Relaxed structures from a DFT study of CF3COOH adsorbed on bare Co(0001)

They can include metastable forms and reference structures, such as a clean host or a free molecule. Learned potentials proposed many of the starting structures, and made any amorphous part.

A slab (2 C, 64 Co, 3 F, 1 H and 2 O atoms, net moment 115.4 μB), relaxed in r2SCAN+rVV10 with the first 32 atoms held:
72
Lattice="9.8533 0 0 -4.9267 8.5332 0 0 0 27" pbc="T T F"
Co 0 1.422 5
Co 2.463 1.422 5
Co 4.927 1.422 5
Co 7.39 1.422 5
Co -1.232 3.555 5
Co 1.232 3.555 5
Co 3.695 3.555 5
Co 6.158 3.555 5
Co -2.463 5.689 5
Co 0 5.689 5
Co 2.463 5.689 5
Co 4.927 5.689 5
Co -3.695 7.822 5
Co -1.232 7.822 5
Co 1.232 7.822 5
Co 3.695 7.822 5
Co 1.232 0.711 7.001
Co 3.695 0.711 7.001
Co 6.158 0.711 7.001
Co 8.622 0.711 7.001
Co 0 2.844 7.001
Co 2.463 2.844 7.001
Co 4.927 2.844 7.001
Co 7.39 2.844 7.001
Co -1.232 4.978 7.001
Co 1.232 4.978 7.001
Co 3.695 4.978 7.001
Co 6.158 4.978 7.001
Co -2.463 7.111 7.001
Co 0 7.111 7.001
Co 2.463 7.111 7.001
Co 4.927 7.111 7.001
Co 4.884 1.445 9.045
Co -0.043 1.451 9.048
Co -1.274 3.581 9.046
Co -0.036 5.713 9.045
Co 1.189 7.847 9.048
Co 3.654 7.845 9.044
Co 7.346 1.446 9.054
Co 2.424 1.452 9.052
Co 1.191 3.582 9.053
Co 3.66 3.595 9.075
Co 6.117 3.587 9.055
Co -2.512 5.725 9.095
Co 2.441 5.71 9.082
Co 4.886 5.713 9.087
Co -3.72 7.837 9.095
Co -1.284 7.84 9.07
Co 3.654 0.734 10.974
Co 6.121 0.73 10.978
Co 8.583 0.741 10.97
Co 1.188 0.763 10.977
Co 4.891 2.819 10.965
Co -0.031 2.876 10.975
Co 2.429 2.871 10.977
Co 7.367 2.857 10.969
Co 6.164 4.935 11.033
Co -1.246 4.989 10.962
Co 1.201 5.001 10.974
Co -0.04 7.124 10.973
Co 2.401 7.149 10.977
Co 4.865 7.209 11.017
Co 3.64 4.984 11.09
Co -2.478 7.128 11.115
O 5.02 5.577 12.534
C 5.274 6.89 12.867
O -3.203 7.106 13.174
H -2.9 6.425 13.8
F 3.132 7.059 13.871
C 4.429 7.351 14.046
F 9.466 0.135 14.241
F 4.83 6.737 15.182

A slab (2 C, 64 Co, 3 F, 1 H and 2 O atoms, net moment 115.4 μB), relaxed in r2SCAN+rVV10 with the first 32 atoms held:
72
Lattice="9.8533 0 0 -4.9267 8.5332 0 0 0 27" pbc="T T F"
Co 0 1.422 5
Co 2.463 1.422 5
Co 4.927 1.422 5
Co 7.39 1.422 5
Co -1.232 3.555 5
Co 1.232 3.555 5
Co 3.695 3.555 5
Co 6.158 3.555 5
Co -2.463 5.689 5
Co 0 5.689 5
Co 2.463 5.689 5
Co 4.927 5.689 5
Co -3.695 7.822 5
Co -1.232 7.822 5
Co 1.232 7.822 5
Co 3.695 7.822 5
Co 1.232 0.711 7.001
Co 3.695 0.711 7.001
Co 6.158 0.711 7.001
Co 8.622 0.711 7.001
Co 0 2.844 7.001
Co 2.463 2.844 7.001
Co 4.927 2.844 7.001
Co 7.39 2.844 7.001
Co -1.232 4.978 7.001
Co 1.232 4.978 7.001
Co 3.695 4.978 7.001
Co 6.158 4.978 7.001
Co -2.463 7.111 7.001
Co 0 7.111 7.001
Co 2.463 7.111 7.001
Co 4.927 7.111 7.001
Co 2.426 1.444 9.05
Co 4.884 1.444 9.07
Co 7.346 1.442 9.053
Co -0.044 1.451 9.05
Co -1.273 3.579 9.063
Co 1.19 3.577 9.061
Co 3.655 3.58 9.055
Co 6.112 3.578 9.053
Co -2.502 5.707 9.051
Co -0.043 5.712 9.061
Co 2.418 5.709 9.053
Co 4.887 5.735 9.1
Co -3.751 7.838 9.077
Co -1.271 7.849 9.05
Co 1.193 7.845 9.056
Co 3.676 7.835 9.097
Co 1.203 0.741 10.964
Co 3.648 0.724 10.996
Co 6.12 0.731 10.989
Co 8.582 0.747 10.974
Co -0.034 2.86 10.989
Co 2.425 2.857 10.987
Co 4.891 2.859 10.989
Co 7.356 2.863 10.983
Co -1.268 4.998 10.988
Co 1.192 4.994 10.984
Co 3.649 4.978 10.975
Co 6.136 4.983 10.974
Co -2.486 7.13 10.963
Co -0.041 7.13 10.987
Co 2.41 7.13 10.973
Co 4.9 7.134 11.181
H -3.147 8.163 13.045
O 4.648 6.968 13.212
O -3.369 8.019 14.018
C 5.363 7.369 14.118
C 4.97 7.118 15.586
F 3.823 6.456 15.655
F 5.921 6.404 16.197
F 4.837 8.284 16.227

A slab (2 C, 64 Co, 3 F, 1 H and 2 O atoms, net moment 103.7 μB), relaxed in rev-vdW-DF2 with the first 32 atoms held:
72
Lattice="9.8918 0 0 -4.9459 8.5665 0 0 0 27.1053" pbc="T T F"
Co 0 1.428 5.019
Co 2.473 1.428 5.019
Co 4.946 1.428 5.019
Co 7.419 1.428 5.019
Co -1.237 3.569 5.019
Co 1.237 3.569 5.019
Co 3.709 3.569 5.019
Co 6.182 3.569 5.019
Co -2.473 5.711 5.019
Co 0 5.711 5.019
Co 2.473 5.711 5.019
Co 4.946 5.711 5.019
Co -3.709 7.853 5.019
Co -1.237 7.853 5.019
Co 1.237 7.853 5.019
Co 3.709 7.853 5.019
Co 1.237 0.714 7.028
Co 3.709 0.714 7.028
Co 6.182 0.714 7.028
Co 8.656 0.714 7.028
Co 0 2.855 7.028
Co 2.473 2.855 7.028
Co 4.946 2.855 7.028
Co 7.419 2.855 7.028
Co -1.237 4.997 7.028
Co 1.237 4.997 7.028
Co 3.709 4.997 7.028
Co 6.182 4.997 7.028
Co -2.473 7.139 7.028
Co 0 7.139 7.028
Co 2.473 7.139 7.028
Co 4.946 7.139 7.028
Co 3.704 7.846 9.033
Co 0.005 1.42 9.058
Co 2.485 1.429 9.061
Co 4.95 1.413 9.056
Co 7.421 1.423 9.06
Co -1.23 3.563 9.057
Co 1.246 3.564 9.064
Co 3.721 3.584 9.089
Co 6.189 3.565 9.059
Co -2.472 5.712 9.092
Co 0.012 5.706 9.059
Co 2.496 5.702 9.089
Co 4.951 5.713 9.093
Co -3.692 7.842 9.073
Co -1.243 7.834 9.084
Co 1.236 7.843 9.066
Co 1.241 0.747 10.992
Co 3.708 0.705 11.003
Co 6.188 0.7 11.005
Co 8.659 0.721 10.993
Co 4.951 2.789 10.989
Co 7.438 2.836 10.996
Co 0.008 2.86 11.006
Co 2.482 2.859 11.007
Co 6.213 4.915 11.04
Co -1.214 4.979 10.993
Co 1.256 4.993 11.007
Co 0.006 7.12 11.01
Co 2.467 7.152 11.003
Co 4.93 7.233 11.015
Co 3.73 4.988 11.129
Co -2.48 7.135 11.106
O 5.096 5.304 12.653
C 5.276 6.657 12.833
O -3.221 6.97 13.133
H -2.859 6.264 13.714
F 3.131 6.875 13.876
C 4.445 7.174 14.02
F 4.555 8.51 14.165
F 4.862 6.601 15.181

A slab (2 C, 64 Co, 3 F, 1 H and 2 O atoms, net moment 105.7 μB), relaxed in vdW-DF2 with the first 32 atoms held:
72
Lattice="10.2031 0 0 -5.1016 8.8362 0 0 0 27.9585" pbc="T T F"
Co 0 1.472 5.178
Co 2.55 1.472 5.178
Co 5.102 1.472 5.178
Co 7.652 1.472 5.178
Co -1.276 3.681 5.178
Co 1.276 3.681 5.178
Co 3.826 3.681 5.178
Co 6.377 3.681 5.178
Co -2.55 5.891 5.178
Co 0 5.891 5.178
Co 2.55 5.891 5.178
Co 5.102 5.891 5.178
Co -3.826 8.1 5.178
Co -1.276 8.1 5.178
Co 1.276 8.1 5.178
Co 3.826 8.1 5.178
Co 1.276 0.736 7.249
Co 3.826 0.736 7.249
Co 6.377 0.736 7.249
Co 8.928 0.736 7.249
Co 0 2.945 7.249
Co 2.55 2.945 7.249
Co 5.102 2.945 7.249
Co 7.652 2.945 7.249
Co -1.276 5.155 7.249
Co 1.276 5.155 7.249
Co 3.826 5.155 7.249
Co 6.377 5.155 7.249
Co -2.55 7.363 7.249
Co 0 7.363 7.249
Co 2.55 7.363 7.249
Co 5.102 7.363 7.249
Co 0.009 1.465 9.341
Co 2.568 1.473 9.345
Co 5.11 1.455 9.339
Co 7.656 1.466 9.344
Co -1.265 3.675 9.342
Co 6.385 3.679 9.346
Co 0.015 5.885 9.345
Co 1.278 8.088 9.349
Co 3.826 8.088 9.318
Co 1.289 3.675 9.351
Co 3.845 3.7 9.379
Co -2.549 5.89 9.391
Co 2.581 5.878 9.38
Co 5.113 5.9 9.404
Co -3.807 8.085 9.374
Co -1.28 8.078 9.369
Co 3.826 0.724 11.343
Co 6.387 0.718 11.347
Co 8.932 0.749 11.332
Co 1.286 0.781 11.331
Co 2.565 2.949 11.349
Co 5.108 2.861 11.328
Co 7.678 2.92 11.337
Co 0.013 2.951 11.35
Co -1.24 5.132 11.336
Co 1.298 5.149 11.349
Co 2.539 7.376 11.34
Co 6.437 5.041 11.402
Co 0.009 7.341 11.351
Co 5.074 7.505 11.401
Co 3.833 5.128 11.481
Co -2.538 7.362 11.454
O 5.269 5.51 13.025
C 5.432 6.868 13.254
O -3.355 7.195 13.559
H -3.005 6.524 14.183
F 3.27 7.027 14.324
C 4.602 7.339 14.466
F 4.691 8.691 14.654
F 5.031 6.737 15.632

The free adsorbate (2 C, 3 F, 1 H and 2 O atoms), relaxed in rev-vdW-DF2:
8
pbc="F F F"
O 1.348 -0.526 0.494
C 0.552 0.31 -0.195
O 0.903 1.24 -0.871
C -0.933 -0.1 0.007
F -1.137 -1.366 -0.418
F -1.266 -0.035 1.316
F -1.74 0.716 -0.679
H 2.273 -0.239 0.345

The free adsorbate (2 C, 3 F, 1 H and 2 O atoms), relaxed in vdW-DF2:
8
pbc="F F F"
O 1.36 -0.526 0.501
C 0.556 0.317 -0.201
O 0.907 1.245 -0.882
C -0.935 -0.098 0.006
F -1.143 -1.38 -0.428
F -1.271 -0.037 1.332
F -1.759 0.726 -0.682
H 2.285 -0.247 0.354
